Relaxed structures from a DFT study of O3 adsorbed on hydroxylated wurtzite ZnO(0001), with 5.6 bridging OH per nm²

They can include metastable forms and reference structures, such as a clean host or a free molecule. Learned potentials proposed many of the starting structures, and made any amorphous part.

A slab (H12O57Zn48), relaxed in r2SCAN+rVV10 with the first 54 atoms held:
117
Lattice="11.174 0 0 -5.587 9.677 0 0 0 29" pbc="T T F"
H 0.863 1.576 5
H 6.45 1.576 5
H 0.863 4.802 5
H 6.45 4.801 5
H 0.863 8.027 5
H 6.45 8.027 5
O 0.86 1.577 5.964
O 6.447 1.577 5.964
O 3.672 3.197 5.997
O 9.259 3.197 5.997
O 0.86 4.803 5.964
O 6.447 4.803 5.964
O -1.915 6.423 5.997
O 3.672 6.423 5.997
O 0.86 8.028 5.964
O 6.447 8.029 5.964
O -1.915 9.648 5.997
O 3.672 9.649 5.997
Zn 4.475 1.585 6.592
Zn 10.062 1.585 6.592
Zn 1.898 3.19 6.626
Zn 7.486 3.19 6.626
Zn -1.112 4.81 6.592
Zn 4.475 4.81 6.592
Zn -3.688 6.416 6.626
Zn 1.899 6.416 6.626
Zn -1.112 8.036 6.592
Zn 4.475 8.036 6.592
Zn -3.688 9.642 6.626
Zn 1.898 9.642 6.626
O 4.606 1.587 8.586
O 10.193 1.587 8.586
O 1.752 3.179 8.559
O 7.339 3.179 8.559
O -0.981 4.812 8.586
O 4.606 4.812 8.586
O 1.752 6.405 8.559
O 7.339 6.405 8.559
O -0.981 8.038 8.586
O 4.606 8.038 8.586
O -3.836 9.63 8.559
O 1.752 9.63 8.559
Zn 3.638 3.2 9.166
Zn 9.225 3.2 9.166
Zn -1.949 6.425 9.166
Zn 3.638 6.425 9.166
Zn -1.949 9.651 9.166
Zn 3.638 9.651 9.166
Zn 0.864 1.565 9.272
Zn 6.451 1.565 9.272
Zn 0.864 4.791 9.272
Zn 6.451 4.79 9.272
Zn 0.864 8.016 9.272
Zn 6.451 8.016 9.272
O 3.6 3.242 11.124
O -1.921 6.387 11.142
O 3.618 6.441 11.105
O 3.59 9.632 11.139
O 6.405 1.617 11.203
O 9.212 3.168 11.165
O 0.89 4.819 11.208
O 6.456 4.803 11.212
O 6.485 7.997 11.238
O 0.868 8.057 11.185
O -1.979 9.659 11.153
O 0.866 1.549 11.256
Zn -1.006 8.036 11.747
Zn 10.13 1.534 11.776
Zn 4.517 1.634 11.781
Zn -0.983 4.772 11.778
Zn 4.547 4.848 11.788
Zn 4.558 8.017 11.765
Zn 7.321 0 11.874
Zn 1.796 3.208 11.895
Zn 7.352 3.193 11.899
Zn 7.429 6.369 11.889
Zn 1.805 6.457 11.88
Zn -3.783 9.604 11.926
O 4.37 1.729 13.708
O -0.882 4.671 13.735
O 4.558 4.954 13.689
O -1.004 8.048 13.668
O 4.611 8.047 13.69
O 7.231 0.138 13.797
O 10.116 1.444 13.772
O 1.726 3.196 13.846
O 1.786 6.568 13.775
O 7.388 3.209 13.862
O -3.598 6.297 13.861
O -3.795 9.548 13.991
Zn 0.826 1.558 14.304
Zn 9.257 3.137 14.273
Zn -1.7 6.363 14.335
Zn 3.5 9.519 14.34
Zn -1.824 9.665 14.34
Zn 6.419 7.828 14.376
Zn 3.641 3.418 14.536
Zn 6.19 1.668 14.565
Zn 6.315 4.82 14.577
Zn 0.966 4.971 14.596
Zn 3.637 6.506 14.689
Zn 0.823 8.123 14.716
O 5.295 0.03 15.722
O 5.478 3.242 15.726
O -0.193 6.403 15.715
O 5.638 6.519 15.738
O 2.77 8.228 15.742
O 2.696 4.861 15.751
O 0.502 1.984 16.291
O -1.427 3.156 16.261
O -0.11 3.154 16.517
H 5.159 0.074 16.672
H 5.462 3.242 16.687
H 2.655 4.794 16.708
H -0.335 6.275 16.657
H 5.731 6.594 16.691
H 2.867 8.374 16.686

A slab (H12O57Zn48), relaxed in r2SCAN+rVV10 with the first 54 atoms held:
117
Lattice="11.174 0 0 -5.587 9.677 0 0 0 29" pbc="T T F"
H 0.863 1.576 5
H 6.45 1.576 5
H 0.863 4.802 5
H 6.45 4.801 5
H 0.863 8.027 5
H 6.45 8.027 5
O 0.86 1.577 5.964
O 6.447 1.577 5.964
O 3.672 3.197 5.997
O 9.259 3.197 5.997
O 0.86 4.803 5.964
O 6.447 4.803 5.964
O -1.915 6.423 5.997
O 3.672 6.423 5.997
O 0.86 8.028 5.964
O 6.447 8.029 5.964
O -1.915 9.648 5.997
O 3.672 9.649 5.997
Zn 4.475 1.585 6.592
Zn 10.062 1.585 6.592
Zn 1.898 3.19 6.626
Zn 7.486 3.19 6.626
Zn -1.112 4.81 6.592
Zn 4.475 4.81 6.592
Zn -3.688 6.416 6.626
Zn 1.899 6.416 6.626
Zn -1.112 8.036 6.592
Zn 4.475 8.036 6.592
Zn -3.688 9.642 6.626
Zn 1.898 9.642 6.626
O 4.606 1.587 8.586
O 10.193 1.587 8.586
O 1.752 3.179 8.559
O 7.339 3.179 8.559
O -0.981 4.812 8.586
O 4.606 4.812 8.586
O 1.752 6.405 8.559
O 7.339 6.405 8.559
O -0.981 8.038 8.586
O 4.606 8.038 8.586
O -3.836 9.63 8.559
O 1.752 9.63 8.559
Zn 3.638 3.2 9.166
Zn 9.225 3.2 9.166
Zn -1.949 6.425 9.166
Zn 3.638 6.425 9.166
Zn -1.949 9.651 9.166
Zn 3.638 9.651 9.166
Zn 0.864 1.565 9.272
Zn 6.451 1.565 9.272
Zn 0.864 4.791 9.272
Zn 6.451 4.79 9.272
Zn 0.864 8.016 9.272
Zn 6.451 8.016 9.272
O 3.597 3.165 11.134
O 9.167 3.193 11.133
O -1.988 6.443 11.137
O 3.578 6.394 11.13
O -1.997 9.643 11.137
O 3.629 9.651 11.113
O 0.887 1.605 11.209
O 6.458 1.585 11.221
O 0.887 4.808 11.228
O 6.472 4.796 11.237
O 0.876 8.019 11.223
O 6.467 7.994 11.213
Zn 10.16 1.594 11.705
Zn -1.029 4.812 11.681
Zn 4.554 4.783 11.707
Zn 4.554 8.011 11.675
Zn 4.561 1.567 11.763
Zn -1.021 8.047 11.754
Zn -3.839 9.639 11.881
Zn 1.798 9.642 11.884
Zn 1.795 3.199 11.965
Zn 7.363 3.179 11.975
Zn 1.775 6.419 11.977
Zn 7.382 6.403 11.969
O 10.194 1.603 13.628
O 4.511 4.732 13.631
O -1.061 4.825 13.6
O 4.531 7.98 13.591
O 4.555 1.506 13.701
O -1.022 8.097 13.697
O -3.914 9.61 13.83
O 1.904 9.656 13.81
O 1.807 3.231 13.939
O 7.391 3.169 13.976
O 1.794 6.439 13.977
O 7.41 6.396 13.966
Zn 9.306 3.202 14.318
Zn 3.712 6.376 14.31
Zn -2.026 9.641 14.29
Zn 3.764 9.636 14.28
Zn 3.706 3.123 14.442
Zn -1.845 6.446 14.355
Zn 6.337 1.503 14.646
Zn 0.668 4.822 14.585
Zn 6.259 4.774 14.592
Zn 6.261 8 14.556
Zn 0.761 8.095 14.65
Zn 0.716 1.587 14.677
O -0.329 3.22 15.689
O 5.294 3.179 15.732
O -0.309 6.399 15.714
O 5.292 6.384 15.677
O 5.279 9.614 15.68
O 0.568 9.629 15.949
O 2.351 1.714 16.053
O -2.289 9.386 16.34
H -0.419 3.234 16.646
H 5.178 6.377 16.631
H -0.172 9.604 16.563
H 5.109 9.592 16.625
H 5.166 3.152 16.684
H -0.45 6.407 16.664
O 2.603 0.716 16.89

A slab (H12O57Zn48), relaxed in r2SCAN+rVV10 with the first 54 atoms held:
117
Lattice="11.174 0 0 -5.587 9.677 0 0 0 29" pbc="T T F"
H 0.863 1.576 5
H 6.45 1.576 5
H 0.863 4.802 5
H 6.45 4.801 5
H 0.863 8.027 5
H 6.45 8.027 5
O 0.86 1.577 5.964
O 6.447 1.577 5.964
O 3.672 3.197 5.997
O 9.259 3.197 5.997
O 0.86 4.803 5.964
O 6.447 4.803 5.964
O -1.915 6.423 5.997
O 3.672 6.423 5.997
O 0.86 8.028 5.964
O 6.447 8.029 5.964
O -1.915 9.648 5.997
O 3.672 9.649 5.997
Zn 4.475 1.585 6.592
Zn 10.062 1.585 6.592
Zn 1.898 3.19 6.626
Zn 7.486 3.19 6.626
Zn -1.112 4.81 6.592
Zn 4.475 4.81 6.592
Zn -3.688 6.416 6.626
Zn 1.899 6.416 6.626
Zn -1.112 8.036 6.592
Zn 4.475 8.036 6.592
Zn -3.688 9.642 6.626
Zn 1.898 9.642 6.626
O 4.606 1.587 8.586
O 10.193 1.587 8.586
O 1.752 3.179 8.559
O 7.339 3.179 8.559
O -0.981 4.812 8.586
O 4.606 4.812 8.586
O 1.752 6.405 8.559
O 7.339 6.405 8.559
O -0.981 8.038 8.586
O 4.606 8.038 8.586
O -3.836 9.63 8.559
O 1.752 9.63 8.559
Zn 3.638 3.2 9.166
Zn 9.225 3.2 9.166
Zn -1.949 6.425 9.166
Zn 3.638 6.425 9.166
Zn -1.949 9.651 9.166
Zn 3.638 9.651 9.166
Zn 0.864 1.565 9.272
Zn 6.451 1.565 9.272
Zn 0.864 4.791 9.272
Zn 6.451 4.79 9.272
Zn 0.864 8.016 9.272
Zn 6.451 8.016 9.272
O 3.591 3.187 11.132
O 9.178 3.181 11.13
O -2.001 6.411 11.128
O 3.592 6.43 11.132
O 3.585 9.646 11.122
O -1.982 9.652 11.127
O 0.874 1.577 11.23
O 6.48 1.592 11.215
O 0.887 4.8 11.233
O 6.476 4.805 11.229
O 0.887 8.013 11.215
O 6.465 8.027 11.232
Zn 4.581 1.584 11.704
Zn 10.138 1.567 11.73
Zn -1.029 4.793 11.691
Zn 4.56 4.81 11.677
Zn -1.022 8.025 11.677
Zn 4.552 8.049 11.721
Zn -3.795 9.642 11.931
Zn 1.777 9.641 11.929
Zn 1.784 3.184 11.953
Zn 7.379 3.19 11.966
Zn 1.79 6.414 11.963
Zn 7.37 6.416 11.958
O 4.618 1.586 13.63
O -1.063 4.773 13.616
O 4.533 4.814 13.6
O -1.031 8.014 13.597
O 4.519 8.073 13.646
O 10.102 1.542 13.653
O 1.762 9.626 13.872
O -3.738 9.651 13.91
O 1.817 3.171 13.954
O 7.395 3.234 13.952
O 1.81 6.395 13.962
O 7.395 6.44 13.96
Zn 3.733 3.189 14.308
Zn -1.859 6.408 14.305
Zn 3.726 6.432 14.324
Zn -1.84 9.641 14.299
Zn 9.297 3.16 14.379
Zn 3.672 9.642 14.47
Zn 0.7 1.566 14.565
Zn 0.682 4.8 14.58
Zn 6.267 4.816 14.574
Zn 0.707 8.041 14.578
Zn 6.286 8.053 14.569
Zn 6.322 1.574 14.679
O -0.279 3.218 15.699
O 5.262 3.21 15.691
O -0.296 6.424 15.683
O 5.293 6.412 15.69
O -0.334 9.624 15.698
O 5.472 9.659 15.71
O 7.904 1.596 16.139
O 2.77 9.112 16.449
H -0.426 3.199 16.648
H 5.172 3.218 16.648
H -0.411 6.424 16.637
H 5.145 6.422 16.639
H -0.455 9.58 16.65
H 5.337 9.629 16.661
O 7.957 0.572 16.99

A slab (H12O57Zn48), relaxed in r2SCAN+rVV10 with the first 54 atoms held:
117
Lattice="11.174 0 0 -5.587 9.677 0 0 0 29" pbc="T T F"
H 0.863 1.576 5
H 6.45 1.576 5
H 0.863 4.802 5
H 6.45 4.801 5
H 0.863 8.027 5
H 6.45 8.027 5
O 0.86 1.577 5.964
O 6.447 1.577 5.964
O 3.672 3.197 5.997
O 9.259 3.197 5.997
O 0.86 4.803 5.964
O 6.447 4.803 5.964
O -1.915 6.423 5.997
O 3.672 6.423 5.997
O 0.86 8.028 5.964
O 6.447 8.029 5.964
O -1.915 9.648 5.997
O 3.672 9.649 5.997
Zn 4.475 1.585 6.592
Zn 10.062 1.585 6.592
Zn 1.898 3.19 6.626
Zn 7.486 3.19 6.626
Zn -1.112 4.81 6.592
Zn 4.475 4.81 6.592
Zn -3.688 6.416 6.626
Zn 1.899 6.416 6.626
Zn -1.112 8.036 6.592
Zn 4.475 8.036 6.592
Zn -3.688 9.642 6.626
Zn 1.898 9.642 6.626
O 4.606 1.587 8.586
O 10.193 1.587 8.586
O 1.752 3.179 8.559
O 7.339 3.179 8.559
O -0.981 4.812 8.586
O 4.606 4.812 8.586
O 1.752 6.405 8.559
O 7.339 6.405 8.559
O -0.981 8.038 8.586
O 4.606 8.038 8.586
O -3.836 9.63 8.559
O 1.752 9.63 8.559
Zn 3.638 3.2 9.166
Zn 9.225 3.2 9.166
Zn -1.949 6.425 9.166
Zn 3.638 6.425 9.166
Zn -1.949 9.651 9.166
Zn 3.638 9.651 9.166
Zn 0.864 1.565 9.272
Zn 6.451 1.565 9.272
Zn 0.864 4.791 9.272
Zn 6.451 4.79 9.272
Zn 0.864 8.016 9.272
Zn 6.451 8.016 9.272
O 3.592 3.182 11.132
O 9.172 3.201 11.128
O -1.997 6.431 11.13
O 3.589 6.426 11.132
O -2.003 9.643 11.122
O 3.604 9.637 11.127
O 0.887 1.589 11.215
O 6.464 1.574 11.232
O 0.886 4.802 11.233
O 6.475 4.797 11.23
O 0.873 8.024 11.23
O 6.479 8.009 11.215
Zn 4.551 1.564 11.721
Zn 10.152 1.587 11.677
Zn -1.03 4.819 11.691
Zn 4.559 4.802 11.677
Zn -1.038 8.045 11.731
Zn 4.58 8.029 11.703
Zn -3.811 9.638 11.929
Zn 1.791 9.636 11.93
Zn 1.789 3.188 11.964
Zn 7.37 3.185 11.958
Zn 1.783 6.418 11.953
Zn 7.378 6.412 11.967
O 4.517 1.538 13.646
O 10.142 1.597 13.597
O -1.065 4.837 13.616
O 4.53 4.797 13.6
O 4.616 8.025 13.63
O -1.074 8.069 13.653
O 1.847 9.631 13.909
O -3.828 9.657 13.872
O 1.809 3.212 13.963
O 7.394 3.165 13.96
O 1.814 6.435 13.954
O 7.393 6.372 13.954
Zn 3.725 3.179 14.325
Zn 9.314 3.202 14.305
Zn 3.73 6.422 14.308
Zn 3.746 9.647 14.299
Zn -1.879 6.449 14.379
Zn -1.917 9.646 14.47
Zn 0.706 1.566 14.579
Zn 6.285 1.554 14.568
Zn 0.68 4.808 14.58
Zn 6.265 4.791 14.575
Zn 0.698 8.041 14.565
Zn 6.319 8.034 14.68
O -0.298 3.187 15.684
O 5.291 3.203 15.691
O -0.282 6.393 15.699
O 5.259 6.404 15.691
O -0.116 9.629 15.709
O 5.249 9.665 15.698
O -3.274 8.021 16.143
O 2.762 0.507 16.445
H 10.713 0.034 16.649
H -0.412 3.19 16.637
H 5.141 3.2 16.64
H -0.429 6.415 16.648
H 5.167 6.399 16.648
H -0.25 9.662 16.66
O -3.227 9.049 16.989

A slab (H12O57Zn48), relaxed in r2SCAN+rVV10 with the first 54 atoms held:
117
Lattice="11.174 0 0 -5.587 9.677 0 0 0 29" pbc="T T F"
H 0.863 1.576 5
H 6.45 1.576 5
H 0.863 4.802 5
H 6.45 4.801 5
H 0.863 8.027 5
H 6.45 8.027 5
O 0.86 1.577 5.964
O 6.447 1.577 5.964
O 3.672 3.197 5.997
O 9.259 3.197 5.997
O 0.86 4.803 5.964
O 6.447 4.803 5.964
O -1.915 6.423 5.997
O 3.672 6.423 5.997
O 0.86 8.028 5.964
O 6.447 8.029 5.964
O -1.915 9.648 5.997
O 3.672 9.649 5.997
Zn 4.475 1.585 6.592
Zn 10.062 1.585 6.592
Zn 1.898 3.19 6.626
Zn 7.486 3.19 6.626
Zn -1.112 4.81 6.592
Zn 4.475 4.81 6.592
Zn -3.688 6.416 6.626
Zn 1.899 6.416 6.626
Zn -1.112 8.036 6.592
Zn 4.475 8.036 6.592
Zn -3.688 9.642 6.626
Zn 1.898 9.642 6.626
O 4.606 1.587 8.586
O 10.193 1.587 8.586
O 1.752 3.179 8.559
O 7.339 3.179 8.559
O -0.981 4.812 8.586
O 4.606 4.812 8.586
O 1.752 6.405 8.559
O 7.339 6.405 8.559
O -0.981 8.038 8.586
O 4.606 8.038 8.586
O -3.836 9.63 8.559
O 1.752 9.63 8.559
Zn 3.638 3.2 9.166
Zn 9.225 3.2 9.166
Zn -1.949 6.425 9.166
Zn 3.638 6.425 9.166
Zn -1.949 9.651 9.166
Zn 3.638 9.651 9.166
Zn 0.864 1.565 9.272
Zn 6.451 1.565 9.272
Zn 0.864 4.791 9.272
Zn 6.451 4.79 9.272
Zn 0.864 8.016 9.272
Zn 6.451 8.016 9.272
O 3.598 3.239 11.125
O -1.924 6.383 11.141
O 3.62 6.44 11.107
O 3.59 9.627 11.14
O 6.404 1.614 11.206
O 9.206 3.163 11.161
O 0.891 4.815 11.206
O 6.452 4.799 11.212
O 6.483 7.995 11.241
O 0.865 8.059 11.186
O -1.981 9.656 11.155
O 0.864 1.543 11.253
Zn -1.012 8.028 11.745
Zn 10.13 1.536 11.779
Zn 4.513 1.629 11.78
Zn -0.985 4.765 11.782
Zn 4.54 4.842 11.786
Zn 4.555 8.016 11.765
Zn 1.789 3.202 11.905
Zn 7.353 3.191 11.902
Zn 7.425 6.363 11.888
Zn 1.798 6.452 11.88
Zn -3.789 9.604 11.931
Zn 1.733 9.672 11.873
O 4.37 1.723 13.708
O -0.894 4.653 13.732
O 4.554 4.949 13.687
O -1.004 8.04 13.666
O 4.616 8.041 13.69
O 7.238 0.133 13.796
O 10.106 1.422 13.763
O 1.795 6.577 13.773
O 1.719 3.174 13.851
O 7.375 3.201 13.866
O -3.602 6.286 13.86
O -3.791 9.531 13.995
Zn 0.814 1.538 14.338
Zn 9.25 3.114 14.297
Zn -1.7 6.347 14.335
Zn 3.505 9.516 14.349
Zn -1.824 9.656 14.339
Zn 6.423 7.823 14.383
Zn 3.627 3.408 14.539
Zn 6.187 1.66 14.57
Zn 6.31 4.811 14.582
Zn 0.96 4.959 14.57
Zn 3.625 6.497 14.695
Zn 0.82 8.103 14.718
O 5.307 0.025 15.713
O 5.466 3.24 15.725
O 2.699 4.856 15.745
O -0.197 6.403 15.711
O 5.64 6.507 15.732
O 2.786 8.226 15.74
O 0.383 1.758 16.328
O -1.547 2.964 16.3
O -0.232 2.927 16.613
H 5.173 0.064 16.663
H 5.455 3.244 16.686
H 2.652 4.786 16.701
H -0.333 6.271 16.653
H 5.73 6.582 16.685
H 2.895 8.389 16.68

A slab (H12O57Zn48, net moment 2 μB), relaxed in r2SCAN+rVV10 with the first 54 atoms held:
117
Lattice="11.174 0 0 -5.587 9.677 0 0 0 29" pbc="T T F"
H 0.863 1.576 5
H 6.45 1.576 5
H 0.863 4.802 5
H 6.45 4.801 5
H 0.863 8.027 5
H 6.45 8.027 5
O 0.86 1.577 5.964
O 6.447 1.577 5.964
O 3.672 3.197 5.997
O 9.259 3.197 5.997
O 0.86 4.803 5.964
O 6.447 4.803 5.964
O -1.915 6.423 5.997
O 3.672 6.423 5.997
O 0.86 8.028 5.964
O 6.447 8.029 5.964
O -1.915 9.648 5.997
O 3.672 9.649 5.997
Zn 4.475 1.585 6.592
Zn 10.062 1.585 6.592
Zn 1.898 3.19 6.626
Zn 7.486 3.19 6.626
Zn -1.112 4.81 6.592
Zn 4.475 4.81 6.592
Zn -3.688 6.416 6.626
Zn 1.899 6.416 6.626
Zn -1.112 8.036 6.592
Zn 4.475 8.036 6.592
Zn -3.688 9.642 6.626
Zn 1.898 9.642 6.626
O 4.606 1.587 8.586
O 10.193 1.587 8.586
O 1.752 3.179 8.559
O 7.339 3.179 8.559
O -0.981 4.812 8.586
O 4.606 4.812 8.586
O 1.752 6.405 8.559
O 7.339 6.405 8.559
O -0.981 8.038 8.586
O 4.606 8.038 8.586
O -3.836 9.63 8.559
O 1.752 9.63 8.559
Zn 3.638 3.2 9.166
Zn 9.225 3.2 9.166
Zn -1.949 6.425 9.166
Zn 3.638 6.425 9.166
Zn -1.949 9.651 9.166
Zn 3.638 9.651 9.166
Zn 0.864 1.565 9.272
Zn 6.451 1.565 9.272
Zn 0.864 4.791 9.272
Zn 6.451 4.79 9.272
Zn 0.864 8.016 9.272
Zn 6.451 8.016 9.272
O 3.598 3.167 11.136
O 9.168 3.197 11.132
O -1.991 6.447 11.141
O 3.576 6.397 11.131
O -1.999 9.647 11.133
O 3.621 9.653 11.114
O 0.888 1.606 11.208
O 6.455 1.584 11.225
O 0.885 4.812 11.226
O 6.472 4.796 11.237
O 0.873 8.024 11.225
O 6.465 7.994 11.21
Zn 10.158 1.594 11.709
Zn -1.034 4.816 11.682
Zn 4.551 4.784 11.709
Zn 4.551 8.016 11.674
Zn 4.553 1.566 11.769
Zn -1.031 8.055 11.761
Zn -3.843 9.639 11.888
Zn 1.792 9.644 11.893
Zn 1.786 3.201 11.969
Zn 7.361 3.179 11.972
Zn 1.768 6.422 11.972
Zn 7.373 6.405 11.972
O 10.189 1.61 13.626
O 4.521 4.748 13.631
O -1.062 4.84 13.6
O 4.531 7.99 13.588
O 4.555 1.506 13.706
O -1.033 8.114 13.7
O -3.917 9.604 13.827
O 1.901 9.655 13.823
O 1.808 3.257 13.936
O 7.399 3.165 13.969
O 7.405 6.395 13.972
O 1.794 6.451 13.971
Zn 9.316 3.204 14.316
Zn 3.712 6.385 14.303
Zn -2.041 9.656 14.339
Zn 3.769 9.651 14.284
Zn 3.706 3.124 14.431
Zn -1.85 6.46 14.351
Zn 0.667 4.824 14.593
Zn 6.259 4.776 14.603
Zn 6.255 8.013 14.573
Zn 6.332 1.516 14.666
Zn 0.732 1.593 14.691
Zn 0.746 8.102 14.66
O -0.323 3.249 15.69
O 5.339 3.196 15.72
O -0.288 6.423 15.702
O 5.292 6.403 15.678
O 5.278 9.608 15.685
O 0.541 9.639 15.946
O 2.387 1.711 16.09
O -2.308 9.331 16.353
H -0.242 9.61 16.508
H -0.402 3.259 16.647
H 5.178 6.417 16.631
H 5.125 9.583 16.633
H 5.205 3.17 16.671
H -0.427 6.444 16.653
O 2.607 0.682 16.926

A slab (H12O57Zn48), relaxed in r2SCAN+rVV10 with the first 54 atoms held:
117
Lattice="11.174 0 0 -5.587 9.677 0 0 0 29" pbc="T T F"
H 0.863 1.576 5
H 6.45 1.576 5
H 0.863 4.802 5
H 6.45 4.801 5
H 0.863 8.027 5
H 6.45 8.027 5
O 0.86 1.577 5.964
O 6.447 1.577 5.964
O 3.672 3.197 5.997
O 9.259 3.197 5.997
O 0.86 4.803 5.964
O 6.447 4.803 5.964
O -1.915 6.423 5.997
O 3.672 6.423 5.997
O 0.86 8.028 5.964
O 6.447 8.029 5.964
O -1.915 9.648 5.997
O 3.672 9.649 5.997
Zn 4.475 1.585 6.592
Zn 10.062 1.585 6.592
Zn 1.898 3.19 6.626
Zn 7.486 3.19 6.626
Zn -1.112 4.81 6.592
Zn 4.475 4.81 6.592
Zn -3.688 6.416 6.626
Zn 1.899 6.416 6.626
Zn -1.112 8.036 6.592
Zn 4.475 8.036 6.592
Zn -3.688 9.642 6.626
Zn 1.898 9.642 6.626
O 4.606 1.587 8.586
O 10.193 1.587 8.586
O 1.752 3.179 8.559
O 7.339 3.179 8.559
O -0.981 4.812 8.586
O 4.606 4.812 8.586
O 1.752 6.405 8.559
O 7.339 6.405 8.559
O -0.981 8.038 8.586
O 4.606 8.038 8.586
O -3.836 9.63 8.559
O 1.752 9.63 8.559
Zn 3.638 3.2 9.166
Zn 9.225 3.2 9.166
Zn -1.949 6.425 9.166
Zn 3.638 6.425 9.166
Zn -1.949 9.651 9.166
Zn 3.638 9.651 9.166
Zn 0.864 1.565 9.272
Zn 6.451 1.565 9.272
Zn 0.864 4.791 9.272
Zn 6.451 4.79 9.272
Zn 0.864 8.016 9.272
Zn 6.451 8.016 9.272
O 3.586 3.195 11.115
O 9.185 3.201 11.131
O -1.989 6.409 11.131
O 3.586 6.416 11.115
O 3.584 9.627 11.134
O -2.004 9.661 11.134
O 0.88 1.557 11.219
O 6.462 1.583 11.235
O 0.899 4.8 11.215
O 6.475 4.8 11.225
O 0.88 8.043 11.219
O 6.462 8.018 11.236
Zn 4.544 1.603 11.731
Zn 10.139 1.573 11.677
Zn -1.004 4.805 11.721
Zn 4.549 4.806 11.695
Zn -1.035 8.038 11.677
Zn 4.544 8.008 11.731
Zn 1.779 3.18 11.948
Zn 1.779 6.422 11.947
Zn 7.372 3.192 11.959
Zn 7.372 6.408 11.958
Zn -3.815 9.63 11.963
Zn 1.772 9.648 11.963
O 10.107 1.554 13.596
O -0.952 4.804 13.642
O 4.548 4.804 13.597
O -1.067 8.054 13.595
O 4.499 1.64 13.654
O 4.5 7.969 13.653
O 1.778 3.113 13.893
O 7.432 3.2 13.947
O 7.432 6.403 13.946
O 1.779 6.491 13.893
O 7.375 0.001 13.963
O -3.799 9.603 13.964
Zn -1.827 3.203 14.313
Zn -1.827 6.404 14.313
Zn 3.706 9.618 14.311
Zn -1.881 9.667 14.311
Zn 3.669 3.27 14.456
Zn 3.67 6.338 14.455
Zn 0.669 1.565 14.565
Zn 6.252 1.611 14.609
Zn 6.275 4.803 14.581
Zn 0.67 8.04 14.563
Zn 6.253 7.995 14.609
Zn 0.795 4.803 14.733
O -0.291 3.154 15.704
O 5.396 3.2 15.698
O 5.396 6.409 15.697
O -0.29 6.454 15.703
O -0.309 9.648 15.684
O 5.278 9.637 15.685
O 2.685 4.804 15.831
H 5.212 3.364 16.629
H 5.212 6.247 16.63
H 5.154 9.628 16.638
H -0.432 9.66 16.637
H -0.415 3.105 16.655
H -0.413 6.505 16.655
O 2.705 4.793 17.279
O 3.882 4.796 17.775

A slab (H12O54Zn48), relaxed in r2SCAN+rVV10 with the first 54 atoms held:
114
Lattice="11.174 0 0 -5.587 9.677 0 0 0 29" pbc="T T F"
H 0.863 1.576 5
H 6.45 1.576 5
H 0.863 4.802 5
H 6.45 4.801 5
H 0.863 8.027 5
H 6.45 8.027 5
O 0.86 1.577 5.964
O 6.447 1.577 5.964
O 3.672 3.197 5.997
O 9.259 3.197 5.997
O 0.86 4.803 5.964
O 6.447 4.803 5.964
O -1.915 6.423 5.997
O 3.672 6.423 5.997
O 0.86 8.028 5.964
O 6.447 8.029 5.964
O -1.915 9.648 5.997
O 3.672 9.649 5.997
Zn 4.475 1.585 6.592
Zn 10.062 1.585 6.592
Zn 1.898 3.19 6.626
Zn 7.486 3.19 6.626
Zn -1.112 4.81 6.592
Zn 4.475 4.81 6.592
Zn -3.688 6.416 6.626
Zn 1.899 6.416 6.626
Zn -1.112 8.036 6.592
Zn 4.475 8.036 6.592
Zn -3.688 9.642 6.626
Zn 1.898 9.642 6.626
O 4.606 1.587 8.586
O 10.193 1.587 8.586
O 1.752 3.179 8.559
O 7.339 3.179 8.559
O -0.981 4.812 8.586
O 4.606 4.812 8.586
O 1.752 6.405 8.559
O 7.339 6.405 8.559
O -0.981 8.038 8.586
O 4.606 8.038 8.586
O -3.836 9.63 8.559
O 1.752 9.63 8.559
Zn 3.638 3.2 9.166
Zn 9.225 3.2 9.166
Zn -1.949 6.425 9.166
Zn 3.638 6.425 9.166
Zn -1.949 9.651 9.166
Zn 3.638 9.651 9.166
Zn 0.864 1.565 9.272
Zn 6.451 1.565 9.272
Zn 0.864 4.791 9.272
Zn 6.451 4.79 9.272
Zn 0.864 8.016 9.272
Zn 6.451 8.016 9.272
O 3.606 3.236 11.122
O -1.929 6.391 11.138
O 3.615 6.438 11.103
O 3.589 9.629 11.149
O -1.967 9.652 11.149
O 6.393 1.601 11.201
O 9.209 3.164 11.201
O 0.895 4.823 11.202
O 6.443 4.812 11.205
O 6.479 7.98 11.234
O 0.871 8.054 11.182
O 0.867 1.539 11.295
Zn -0.996 8.029 11.749
Zn 10.123 1.514 11.766
Zn 4.511 1.629 11.791
Zn -0.968 4.804 11.764
Zn 4.54 4.851 11.795
Zn 4.554 8.003 11.769
Zn 1.816 3.24 11.889
Zn 7.303 3.192 11.867
Zn 7.429 6.358 11.898
Zn 1.812 6.465 11.894
Zn -3.761 9.559 11.889
Zn 1.726 9.667 11.885
O 4.356 1.718 13.719
O -0.889 4.672 13.74
O 4.539 4.952 13.698
O -0.993 8.032 13.671
O 4.62 8.063 13.692
O 7.242 0.147 13.808
O 7.336 3.212 13.844
O 1.788 6.569 13.79
O 10.124 1.455 13.879
O 1.718 3.184 13.858
O -3.607 6.287 13.868
Zn 0.872 1.512 14.027
Zn 9.206 3.145 13.982
O -3.779 9.511 13.985
Zn 3.481 9.482 14.349
Zn -1.808 9.645 14.343
Zn -1.715 6.366 14.353
Zn 6.41 7.803 14.378
Zn 6.179 1.653 14.566
Zn 3.647 3.411 14.55
Zn 6.294 4.818 14.579
Zn 0.963 4.972 14.592
Zn 3.622 6.497 14.681
Zn 0.824 8.11 14.698
O 5.289 0.004 15.74
O 5.477 3.23 15.749
O -0.236 6.358 15.749
O 2.676 4.808 15.781
O 5.624 6.51 15.757
O 2.767 8.204 15.773
H 5.154 0.041 16.69
H 5.429 3.24 16.708
H 2.663 4.793 16.741
H -0.359 6.317 16.701
H 5.706 6.578 16.711
H 2.864 8.329 16.72
